Relaxed surfaces of FeAlTiO5 (Cmc21)

Miller indices refer to the conventional cell with roughly a = 3.7 Å, b = 9.8 Å, c = 9.7 Å. A slab's termination, or an adsorbate's site, needn't be the most stable one. Unless it was free, the lattice is the bulk crystal's, which may come from another functional.

A (110) slab with CH3 added as an adsorbate (8 Al, 1 C, 8 Fe, 3 H, 40 O and 8 Ti atoms, net moment 1 μB), relaxed in r2SCAN+U with the first 19 atoms held:
68
Lattice="5.1791 0 0 0 9.6615 0 0 0 27.2355" pbc="T T F"
O 1.676 7.835 6.045
O 2.586 1.512 6.157
O 2.555 4.755 6.198
Al 1.646 3.113 6.743
Ti 1.292 6.189 6.743
Fe 1.272 9.619 6.685
O 0.351 4.367 6.831
O 0.3 1.848 6.939
O 4.651 9.215 7.275
O 4.707 6.624 7.363
Ti 3.855 1.288 7.52
Fe 3.901 4.831 7.578
Al 3.636 7.917 8.012
O 2.816 3.034 8.139
O 2.409 9.412 8.214
O 2.308 6.513 8.291
O 4.112 1.425 9.526
O 4.044 4.772 9.563
O 3.717 7.881 9.827
Al 3.009 3.102 9.985
Fe 2.586 0.006 10.168
Ti 2.539 6.133 10.216
O 1.729 1.837 10.441
O 1.794 4.401 10.438
O 0.919 6.672 10.865
O 0.859 9.216 10.862
Ti 0.099 1.287 11.045
Fe 0.056 4.843 11.101
Al 4.829 7.928 11.353
O 4.167 3.039 11.479
O 3.752 9.559 11.714
O 3.679 6.331 11.751
O 0.277 1.509 12.976
O 0.2 4.713 13.03
O 4.957 7.879 13.26
Al 4.293 3.102 13.381
Fe 3.88 0.014 13.638
Ti 3.859 6.105 13.691
O 3.023 1.843 13.865
O 3.088 4.386 13.881
O 2.234 6.675 14.286
O 2.14 9.245 14.294
Ti 1.396 1.321 14.508
Fe 1.367 4.842 14.598
Al 0.949 7.923 14.733
O 0.197 3.019 14.92
O 5.034 6.244 15.208
O 5.072 9.637 15.168
O 1.649 1.693 16.467
O 1.507 4.546 16.524
O 1.15 7.911 16.566
Al 0.29 3.124 16.727
Fe 0.077 9.648 17.124
Ti 0.121 6.095 17.23
O 4.424 1.8 17.394
O 4.551 4.371 17.652
O 3.722 6.785 17.711
Ti 2.687 1.264 17.938
O 3.595 9.22 17.874
Al 2.314 7.928 17.957
Fe 2.727 4.906 18.104
O 1.402 9.576 18.539
O 1.378 6.434 18.589
O 2.19 2.793 18.979
H 0.656 3.565 20.126
C 1.471 2.843 20.211
H 1.05 1.863 20.448
H 2.14 3.154 21.017

A (110) slab with CH3 added as an adsorbate (8 Al, 1 C, 8 Fe, 3 H, 40 O and 8 Ti atoms, net moment 1 μB), relaxed in r2SCAN+U with the first 19 atoms held:
68
Lattice="5.1791 0 0 0 9.6615 0 0 0 27.2355" pbc="T T F"
O 1.676 7.835 6.045
O 2.586 1.512 6.157
O 2.555 4.755 6.198
Al 1.646 3.113 6.743
Ti 1.292 6.189 6.743
Fe 1.272 9.619 6.685
O 0.351 4.367 6.831
O 0.3 1.848 6.939
O 4.651 9.215 7.275
O 4.707 6.624 7.363
Ti 3.855 1.288 7.52
Fe 3.901 4.831 7.578
Al 3.636 7.917 8.012
O 2.816 3.034 8.139
O 2.409 9.412 8.214
O 2.308 6.513 8.291
O 4.112 1.425 9.526
O 4.044 4.772 9.563
O 3.717 7.881 9.827
Al 3.01 3.102 9.986
Fe 2.586 0.006 10.168
Ti 2.539 6.133 10.216
O 1.729 1.837 10.442
O 1.794 4.4 10.439
O 0.918 6.671 10.862
O 0.859 9.216 10.86
Ti 0.099 1.286 11.045
Fe 0.057 4.843 11.101
Al 4.83 7.928 11.352
O 4.168 3.04 11.48
O 3.753 9.561 11.713
O 3.679 6.329 11.751
O 0.279 1.507 12.977
O 0.203 4.717 13.032
O 4.959 7.878 13.255
Al 4.299 3.103 13.383
Fe 3.884 0.012 13.636
Ti 3.863 6.107 13.691
O 3.027 1.844 13.869
O 3.095 4.386 13.887
O 2.235 6.674 14.284
O 2.142 9.244 14.289
Ti 1.401 1.32 14.506
Fe 1.373 4.842 14.599
Al 0.949 7.924 14.733
O 0.205 3.02 14.919
O 5.035 6.254 15.21
O 5.074 9.627 15.169
O 1.651 1.686 16.467
O 1.513 4.545 16.525
O 1.163 7.908 16.567
Al 0.295 3.13 16.727
Fe 0.089 9.652 17.124
Ti 0.129 6.1 17.231
O 4.43 1.803 17.389
O 4.549 4.375 17.643
O 3.734 6.789 17.731
Ti 2.698 1.265 17.937
O 3.607 9.223 17.879
Al 2.321 7.935 17.963
Fe 2.734 4.921 18.104
O 1.411 9.572 18.541
O 1.387 6.435 18.59
O 2.194 2.78 18.986
C 1.532 2.83 20.245
H 0.72 3.56 20.201
H 1.112 1.851 20.492
H 2.238 3.128 21.025

A (110) slab with CH3 added as an adsorbate (8 Al, 1 C, 8 Fe, 3 H, 40 O and 8 Ti atoms, net moment 1 μB), relaxed in r2SCAN+U with the first 19 atoms held:
68
Lattice="5.1791 0 0 0 9.6615 0 0 0 27.2355" pbc="T T F"
O 1.676 7.835 6.045
O 2.586 1.512 6.157
O 2.555 4.755 6.198
Al 1.646 3.113 6.743
Ti 1.292 6.189 6.743
Fe 1.272 9.619 6.685
O 0.351 4.367 6.831
O 0.3 1.848 6.939
O 4.651 9.215 7.275
O 4.707 6.624 7.363
Ti 3.855 1.288 7.52
Fe 3.901 4.831 7.578
Al 3.636 7.917 8.012
O 2.816 3.034 8.139
O 2.409 9.412 8.214
O 2.308 6.513 8.291
O 4.112 1.425 9.526
O 4.044 4.772 9.563
O 3.717 7.881 9.827
Al 3.012 3.094 9.987
Fe 2.592 0.007 10.172
Ti 2.535 6.137 10.212
O 1.801 4.399 10.442
O 1.731 1.835 10.453
O 0.909 6.667 10.852
O 0.863 9.211 10.858
Ti 0.102 1.277 11.059
Fe 0.059 4.841 11.086
Al 4.828 7.931 11.353
O 4.179 3.037 11.48
O 3.665 6.345 11.748
O 3.757 9.553 11.719
O 0.279 1.481 12.994
O 0.184 4.744 13.014
O 4.964 7.873 13.258
Al 4.289 3.092 13.375
Fe 3.91 0.01 13.658
Ti 3.843 6.125 13.674
O 3.026 1.828 13.84
O 3.085 4.387 13.863
O 2.203 6.67 14.271
O 2.173 9.228 14.346
Ti 1.421 1.293 14.541
Fe 1.362 4.853 14.536
Al 0.939 7.939 14.773
O 0.223 3.05 14.886
O 4.987 6.273 15.214
O 5.09 9.591 15.214
O 1.794 1.839 16.389
O 1.549 4.618 16.491
O 1.148 7.798 16.621
Al 0.393 3.14 16.675
Ti 0.048 6.135 17.201
Fe 5.005 9.414 17.236
O 4.617 1.831 17.435
O 4.438 4.411 17.355
Ti 2.889 1.604 17.857
O 3.661 6.792 17.892
Fe 2.666 4.821 18.041
Al 2.161 7.857 18.122
O 3.105 9.414 18.08
O 1.341 6.189 18.592
O 2.316 3.079 18.756
O 0.804 8.828 18.959
C 0.208 8.647 20.226
H 4.801 7.722 20.261
H 4.727 9.486 20.455
H 0.973 8.595 21.008

A (110) slab with CH3 added as an adsorbate (8 Al, 1 C, 8 Fe, 3 H, 40 O and 8 Ti atoms, net moment 1 μB), relaxed in r2SCAN+U with the first 19 atoms held:
68
Lattice="5.1791 0 0 0 9.6615 0 0 0 27.2355" pbc="T T F"
O 1.676 7.835 6.045
O 2.586 1.512 6.157
O 2.555 4.755 6.198
Al 1.646 3.113 6.743
Ti 1.292 6.189 6.743
Fe 1.272 9.619 6.685
O 0.351 4.367 6.831
O 0.3 1.848 6.939
O 4.651 9.215 7.275
O 4.707 6.624 7.363
Ti 3.855 1.288 7.52
Fe 3.901 4.831 7.578
Al 3.636 7.917 8.012
O 2.816 3.034 8.139
O 2.409 9.412 8.214
O 2.308 6.513 8.291
O 4.112 1.425 9.526
O 4.044 4.772 9.563
O 3.717 7.881 9.827
Al 3.012 3.095 9.987
Fe 2.592 0.008 10.171
Ti 2.534 6.138 10.212
O 1.801 4.399 10.444
O 1.731 1.836 10.452
O 0.908 6.668 10.852
O 0.864 9.212 10.86
Ti 0.102 1.278 11.059
Fe 0.06 4.84 11.085
Al 4.828 7.931 11.355
O 4.179 3.036 11.48
O 3.664 6.346 11.749
O 3.758 9.554 11.72
O 0.28 1.481 12.994
O 0.185 4.744 13.013
O 4.965 7.872 13.26
Al 4.29 3.091 13.375
Fe 3.911 0.012 13.66
Ti 3.845 6.124 13.673
O 3.029 1.827 13.847
O 3.086 4.387 13.861
O 2.207 6.669 14.273
O 2.174 9.227 14.344
Ti 1.419 1.291 14.543
Fe 1.362 4.851 14.533
Al 0.942 7.939 14.772
O 0.224 3.051 14.886
O 4.992 6.268 15.214
O 5.094 9.591 15.213
O 1.784 1.835 16.398
O 1.552 4.611 16.49
O 1.154 7.8 16.619
Al 0.385 3.14 16.674
Ti 0.053 6.136 17.199
Fe 4.996 9.41 17.234
O 4.601 1.83 17.425
O 4.442 4.413 17.366
Ti 2.877 1.603 17.863
O 3.679 6.809 17.882
Fe 2.67 4.811 18.04
Al 2.168 7.856 18.116
O 3.103 9.417 18.096
O 1.357 6.191 18.587
O 2.316 3.079 18.767
O 0.802 8.806 18.958
C 0.225 8.585 20.228
H 4.913 7.607 20.275
H 4.665 9.359 20.446
H 0.995 8.62 21.008

A (110) slab with CH3 added as an adsorbate (8 Al, 1 C, 8 Fe, 3 H, 40 O and 8 Ti atoms, net moment 1 μB), relaxed in r2SCAN+U with the first 19 atoms held:
68
Lattice="5.1791 0 0 0 9.6615 0 0 0 27.2355" pbc="T T F"
O 1.676 7.835 6.045
O 2.586 1.512 6.157
O 2.555 4.755 6.198
Al 1.646 3.113 6.743
Ti 1.292 6.189 6.743
Fe 1.272 9.619 6.685
O 0.351 4.367 6.831
O 0.3 1.848 6.939
O 4.651 9.215 7.275
O 4.707 6.624 7.363
Ti 3.855 1.288 7.52
Fe 3.901 4.831 7.578
Al 3.636 7.917 8.012
O 2.816 3.034 8.139
O 2.409 9.412 8.214
O 2.308 6.513 8.291
O 4.112 1.425 9.526
O 4.044 4.772 9.563
O 3.717 7.881 9.827
Al 3.009 3.102 9.989
Fe 2.588 0.014 10.166
Ti 2.529 6.121 10.207
O 1.729 1.838 10.436
O 1.785 4.395 10.439
O 0.911 6.662 10.86
O 0.871 9.224 10.87
Ti 0.094 1.302 11.05
Fe 0.044 4.83 11.116
Al 4.842 7.932 11.331
O 4.166 3.048 11.49
O 3.67 6.283 11.741
O 3.777 9.586 11.699
O 0.299 1.573 12.985
O 0.205 4.689 13.067
O 4.928 7.849 13.216
Al 4.359 3.09 13.445
Fe 3.884 9.644 13.621
Ti 3.814 6.111 13.669
O 3.089 1.826 13.893
O 3.145 4.359 13.979
O 2.116 9.194 14.149
O 2.161 6.638 14.21
Ti 1.451 1.286 14.475
Fe 1.391 4.796 14.598
Al 0.919 7.923 14.707
O 0.38 3.016 15.073
O 5.07 9.562 15.14
O 4.912 6.36 15.232
O 1.79 1.291 16.353
O 1.488 4.852 16.511
O 1.203 7.866 16.564
Al 0.524 3.181 16.995
Fe 0.165 0.046 17.096
Ti 0.039 6.172 17.142
O 4.525 1.841 17.436
O 4.709 4.46 17.795
O 3.551 6.645 17.778
Ti 2.745 1.286 17.89
Al 2.358 8.018 17.95
O 3.721 9.182 17.86
Fe 2.796 4.726 18.028
O 1.924 2.942 18.281
O 1.501 9.585 18.56
O 1.177 6.727 18.765
C 0.655 6.711 20.089
H 0.055 5.813 20.24
H 0.039 7.597 20.258
H 1.48 6.708 20.806

A (110) slab with CH3 added as an adsorbate (8 Al, 1 C, 8 Fe, 3 H, 40 O and 8 Ti atoms, net moment 1 μB), relaxed in r2SCAN+U with the first 19 atoms held:
68
Lattice="5.1791 0 0 0 9.6615 0 0 0 27.2355" pbc="T T F"
O 1.676 7.835 6.045
O 2.586 1.512 6.157
O 2.555 4.755 6.198
Al 1.646 3.113 6.743
Ti 1.292 6.189 6.743
Fe 1.272 9.619 6.685
O 0.351 4.367 6.831
O 0.3 1.848 6.939
O 4.651 9.215 7.275
O 4.707 6.624 7.363
Ti 3.855 1.288 7.52
Fe 3.901 4.831 7.578
Al 3.636 7.917 8.012
O 2.816 3.034 8.139
O 2.409 9.412 8.214
O 2.308 6.513 8.291
O 4.112 1.425 9.526
O 4.044 4.772 9.563
O 3.717 7.881 9.827
Al 3.012 3.099 9.987
Fe 2.585 0.008 10.167
Ti 2.54 6.135 10.215
O 1.799 4.401 10.44
O 1.73 1.839 10.455
O 0.919 6.672 10.861
O 0.855 9.216 10.852
Ti 0.098 1.283 11.054
Fe 0.061 4.844 11.096
Al 4.829 7.93 11.35
O 4.18 3.04 11.479
O 3.68 6.336 11.749
O 3.745 9.555 11.713
O 0.257 1.473 12.993
O 0.205 4.724 13.024
O 4.96 7.891 13.253
Al 4.301 3.101 13.38
Fe 3.881 0.01 13.64
Ti 3.863 6.115 13.683
O 3.014 1.847 13.829
O 3.1 4.393 13.87
O 2.237 6.688 14.275
O 2.124 9.251 14.301
Ti 1.419 1.327 14.524
Fe 1.38 4.855 14.574
Al 0.942 7.926 14.744
O 0.21 3.017 14.906
O 5.033 6.276 15.202
O 5.017 9.587 15.231
O 1.785 1.786 16.395
O 1.542 4.595 16.486
O 1.159 7.915 16.582
Al 0.417 3.139 16.706
Ti 0.11 6.066 17.21
Fe 5.021 9.426 17.172
O 4.671 1.752 17.428
O 4.51 4.368 17.506
O 3.796 6.927 17.746
Ti 2.886 1.595 17.865
Al 2.252 7.859 18.012
O 3.28 9.37 18.008
Fe 2.704 4.796 18.195
O 1.403 6.319 18.573
O 0.945 9.086 18.782
O 2.319 2.869 18.883
C 0.443 9.195 20.102
H 5.024 0.442 20.198
H 5.003 8.329 20.35
H 1.279 9.247 20.806

A (110) slab with CH3 added as an adsorbate (8 Al, 1 C, 8 Fe, 3 H, 40 O and 8 Ti atoms, net moment 1 μB), relaxed in r2SCAN+U with the first 19 atoms held:
68
Lattice="5.1791 0 0 0 9.6615 0 0 0 27.2355" pbc="T T F"
O 1.676 7.835 6.045
O 2.586 1.512 6.157
O 2.555 4.755 6.198
Al 1.646 3.113 6.743
Ti 1.292 6.189 6.743
Fe 1.272 9.619 6.685
O 0.351 4.367 6.831
O 0.3 1.848 6.939
O 4.651 9.215 7.275
O 4.707 6.624 7.363
Ti 3.855 1.288 7.52
Fe 3.901 4.831 7.578
Al 3.636 7.917 8.012
O 2.816 3.034 8.139
O 2.409 9.412 8.214
O 2.308 6.513 8.291
O 4.112 1.425 9.526
O 4.044 4.772 9.563
O 3.717 7.881 9.827
Al 3.011 3.102 9.987
Fe 2.582 0.007 10.165
Ti 2.541 6.132 10.216
O 1.73 1.839 10.449
O 1.795 4.4 10.438
O 0.918 6.671 10.857
O 0.856 9.218 10.856
Ti 0.097 1.287 11.048
Fe 0.059 4.844 11.102
Al 4.831 7.927 11.348
O 4.173 3.043 11.483
O 3.747 9.559 11.708
O 3.677 6.329 11.754
O 0.258 1.493 12.985
O 0.219 4.726 13.031
O 4.965 7.875 13.246
Al 4.306 3.106 13.387
Fe 3.864 0.01 13.624
Ti 3.881 6.12 13.692
O 3.016 1.857 13.877
O 3.114 4.399 13.882
O 2.267 6.693 14.311
O 2.111 9.252 14.267
Ti 1.4 1.325 14.514
Fe 1.395 4.845 14.594
Al 0.947 7.925 14.746
O 0.222 3.025 14.912
O 5.079 6.281 15.213
O 5.013 9.584 15.173
O 1.605 1.63 16.463
O 1.543 4.545 16.508
O 1.182 7.995 16.598
Al 0.341 3.115 16.731
Fe 5.128 9.606 17.099
Ti 0.158 6.05 17.221
O 4.431 1.794 17.335
O 4.569 4.366 17.62
O 3.785 6.796 17.667
Al 2.371 7.857 17.935
Ti 2.704 1.426 17.958
O 3.519 9.248 18.04
Fe 2.725 4.794 18.198
O 1.432 6.414 18.581
O 1.229 9.559 18.686
O 2.267 2.83 18.859
C 0.71 0.026 20.015
H 0.195 0.981 20.123
H 0.02 8.868 20.219
H 1.536 9.65 20.729

A (110) slab with CH3 added as an adsorbate (8 Al, 1 C, 8 Fe, 3 H, 40 O and 8 Ti atoms, net moment 1 μB), relaxed in r2SCAN+U with the first 19 atoms held:
68
Lattice="5.1791 0 0 0 9.6615 0 0 0 27.2355" pbc="T T F"
O 1.676 7.835 6.045
O 2.586 1.512 6.157
O 2.555 4.755 6.198
Al 1.646 3.113 6.743
Ti 1.292 6.189 6.743
Fe 1.272 9.619 6.685
O 0.351 4.367 6.831
O 0.3 1.848 6.939
O 4.651 9.215 7.275
O 4.707 6.624 7.363
Ti 3.855 1.288 7.52
Fe 3.901 4.831 7.578
Al 3.636 7.917 8.012
O 2.816 3.034 8.139
O 2.409 9.412 8.214
O 2.308 6.513 8.291
O 4.112 1.425 9.526
O 4.044 4.772 9.563
O 3.717 7.881 9.827
Al 3.01 3.099 9.989
Fe 2.587 0.011 10.169
Ti 2.53 6.125 10.208
O 1.729 1.836 10.438
O 1.789 4.396 10.437
O 0.912 6.664 10.858
O 0.869 9.22 10.872
Ti 0.094 1.297 11.051
Fe 0.049 4.83 11.107
Al 4.838 7.93 11.34
O 4.17 3.043 11.486
O 3.671 6.304 11.741
O 3.771 9.576 11.706
O 0.295 1.553 12.984
O 0.201 4.702 13.047
O 4.942 7.855 13.233
Al 4.351 3.095 13.44
Fe 3.891 9.654 13.633
Ti 3.822 6.105 13.665
O 3.079 1.831 13.891
O 3.124 4.366 13.935
O 2.182 6.648 14.223
O 2.137 9.213 14.21
Ti 1.439 1.307 14.486
Fe 1.378 4.802 14.591
Al 0.938 7.927 14.712
O 0.334 3.035 15.024
O 4.951 6.3 15.225
O 5.083 9.574 15.155
O 1.726 1.459 16.378
O 1.561 4.757 16.509
O 1.201 7.841 16.562
Al 0.57 3.128 16.981
Fe 0.128 0.061 17.112
Ti 0.052 6.159 17.136
O 4.491 1.856 17.427
O 4.73 4.438 17.75
O 3.614 6.698 17.745
Ti 2.721 1.33 17.919
Al 2.362 8.027 17.938
O 3.703 9.208 17.898
Fe 2.844 4.72 17.99
O 1.907 2.914 18.402
O 1.468 9.587 18.525
O 1.23 6.702 18.767
C 0.651 6.783 20.067
H 0.021 7.674 20.139
H 0.054 5.891 20.261
H 1.441 6.845 20.821

A (110) slab with CH3 added as an adsorbate (8 Al, 1 C, 8 Fe, 3 H, 40 O and 8 Ti atoms, net moment 1 μB), relaxed in r2SCAN+U with the first 19 atoms held:
68
Lattice="5.1791 0 0 0 9.6615 0 0 0 27.2355" pbc="T T F"
O 1.676 7.835 6.045
O 2.586 1.512 6.157
O 2.555 4.755 6.198
Al 1.646 3.113 6.743
Ti 1.292 6.189 6.743
Fe 1.272 9.619 6.685
O 0.351 4.367 6.831
O 0.3 1.848 6.939
O 4.651 9.215 7.275
O 4.707 6.624 7.363
Ti 3.855 1.288 7.52
Fe 3.901 4.831 7.578
Al 3.636 7.917 8.012
O 2.816 3.034 8.139
O 2.409 9.412 8.214
O 2.308 6.513 8.291
O 4.112 1.425 9.526
O 4.044 4.772 9.563
O 3.717 7.881 9.827
Al 3.012 3.094 9.987
Fe 2.591 0.007 10.171
Ti 2.535 6.137 10.212
O 1.801 4.399 10.442
O 1.731 1.835 10.452
O 0.91 6.667 10.853
O 0.863 9.211 10.859
Ti 0.102 1.277 11.059
Fe 0.059 4.841 11.085
Al 4.828 7.931 11.354
O 4.179 3.036 11.48
O 3.665 6.345 11.748
O 3.757 9.554 11.719
O 0.281 1.481 12.993
O 0.183 4.743 13.013
O 4.963 7.873 13.259
Al 4.289 3.092 13.375
Fe 3.909 0.01 13.658
Ti 3.842 6.124 13.674
O 3.027 1.827 13.842
O 3.084 4.387 13.863
O 2.203 6.67 14.269
O 2.173 9.228 14.347
Ti 1.42 1.294 14.541
Fe 1.361 4.853 14.536
Al 0.94 7.94 14.771
O 0.222 3.05 14.886
O 4.986 6.27 15.214
O 5.091 9.593 15.214
O 1.792 1.842 16.393
O 1.547 4.617 16.492
O 1.148 7.798 16.616
Al 0.388 3.142 16.674
Ti 0.048 6.137 17.201
Fe 4.998 9.411 17.235
O 4.613 1.831 17.435
O 4.435 4.413 17.357
Ti 2.885 1.606 17.86
O 3.665 6.798 17.893
Fe 2.664 4.818 18.041
Al 2.162 7.856 18.115
O 3.098 9.417 18.085
O 1.343 6.187 18.59
O 2.316 3.08 18.763
O 0.793 8.807 18.952
C 0.239 8.614 20.237
H 5.14 7.566 20.388
H 4.528 9.233 20.359
H 0.959 8.898 21.011

A (110) slab with CH3 added as an adsorbate (8 Al, 1 C, 8 Fe, 3 H, 40 O and 8 Ti atoms, net moment 1 μB), relaxed in r2SCAN+U with the first 19 atoms held:
68
Lattice="5.1791 0 0 0 9.6615 0 0 0 27.2355" pbc="T T F"
O 1.676 7.835 6.045
O 2.586 1.512 6.157
O 2.555 4.755 6.198
Al 1.646 3.113 6.743
Ti 1.292 6.189 6.743
Fe 1.272 9.619 6.685
O 0.351 4.367 6.831
O 0.3 1.848 6.939
O 4.651 9.215 7.275
O 4.707 6.624 7.363
Ti 3.855 1.288 7.52
Fe 3.901 4.831 7.578
Al 3.636 7.917 8.012
O 2.816 3.034 8.139
O 2.409 9.412 8.214
O 2.308 6.513 8.291
O 4.112 1.425 9.526
O 4.044 4.772 9.563
O 3.717 7.881 9.827
Al 3.007 3.102 9.988
Fe 2.589 0.016 10.166
Ti 2.528 6.119 10.208
O 1.729 1.837 10.433
O 1.782 4.395 10.437
O 0.91 6.661 10.86
O 0.875 9.224 10.87
Ti 0.094 1.302 11.051
Fe 0.042 4.83 11.118
Al 4.844 7.932 11.327
O 4.162 3.052 11.488
O 3.668 6.273 11.742
O 3.783 9.589 11.696
O 0.306 1.587 12.979
O 0.205 4.683 13.074
O 4.923 7.844 13.209
Al 4.359 3.087 13.441
Fe 3.881 9.637 13.619
Ti 3.813 6.113 13.674
O 3.094 1.82 13.887
O 3.153 4.354 13.998
O 2.109 9.185 14.113
O 2.154 6.63 14.205
Ti 1.455 1.278 14.468
Fe 1.395 4.79 14.599
Al 0.914 7.922 14.7
O 0.403 3.004 15.091
O 5.073 9.562 15.13
O 4.896 6.386 15.238
O 1.845 1.206 16.325
O 1.467 4.879 16.51
O 1.207 7.872 16.561
Al 0.503 3.204 17.001
Fe 0.182 0.044 17.096
Ti 0.034 6.191 17.148
O 4.545 1.839 17.425
O 4.697 4.469 17.806
O 3.539 6.64 17.783
Ti 2.761 1.273 17.868
Al 2.365 8.021 17.949
O 3.741 9.172 17.858
Fe 2.788 4.728 18.008
O 1.922 2.934 18.225
O 1.516 9.591 18.564
O 1.16 6.752 18.763
C 0.633 6.772 20.085
H 0.014 5.889 20.246
H 0.035 7.674 20.234
H 1.454 6.763 20.807

A (110) slab (8 Al, 8 Fe, 40 O and 8 Ti atoms), relaxed in r2SCAN+U with the first 19 atoms held:
64
Lattice="5.1791 0 0 0 9.6615 0 0 0 27.2355" pbc="T T F"
O 1.676 7.835 6.045
O 2.586 1.512 6.157
O 2.555 4.755 6.198
Al 1.646 3.113 6.743
Ti 1.292 6.189 6.743
Fe 1.272 9.619 6.685
O 0.351 4.367 6.831
O 0.3 1.848 6.939
O 4.651 9.215 7.275
O 4.707 6.624 7.363
Ti 3.855 1.288 7.52
Fe 3.901 4.831 7.578
Al 3.636 7.917 8.012
O 2.816 3.034 8.139
O 2.409 9.412 8.214
O 2.308 6.513 8.291
O 4.112 1.425 9.526
O 4.044 4.772 9.563
O 3.717 7.881 9.827
Al 3.011 3.097 9.987
Fe 2.588 0.007 10.169
Ti 2.536 6.134 10.214
O 1.73 1.836 10.445
O 1.797 4.399 10.44
O 0.912 6.668 10.856
O 0.862 9.214 10.861
Ti 0.101 1.283 11.052
Fe 0.057 4.841 11.092
Al 4.829 7.929 11.351
O 4.172 3.038 11.482
O 3.757 9.56 11.715
O 3.669 6.334 11.751
O 0.286 1.503 12.984
O 0.195 4.729 13.021
O 4.96 7.87 13.254
Al 4.302 3.097 13.384
Fe 3.897 0.01 13.643
Ti 3.853 6.113 13.683
O 3.041 1.836 13.876
O 3.091 4.383 13.879
O 2.222 6.666 14.287
O 2.159 9.229 14.303
Ti 1.418 1.304 14.522
Fe 1.364 4.839 14.567
Al 0.943 7.929 14.748
O 0.236 3.048 14.907
O 5.018 6.255 15.209
O 5.091 9.606 15.172
O 1.645 1.684 16.446
O 1.541 4.582 16.523
O 1.134 7.864 16.596
Al 0.316 3.088 16.723
Fe 0.053 0.001 17.157
Ti 0.094 6.12 17.218
O 4.428 1.794 17.378
O 4.477 4.385 17.455
O 3.649 6.675 17.805
O 3.599 9.196 17.892
Ti 2.662 1.358 17.991
Al 2.305 7.944 17.991
Fe 2.679 4.787 18.052
O 1.399 9.585 18.539
O 1.361 6.344 18.58
O 2.276 3.004 18.691
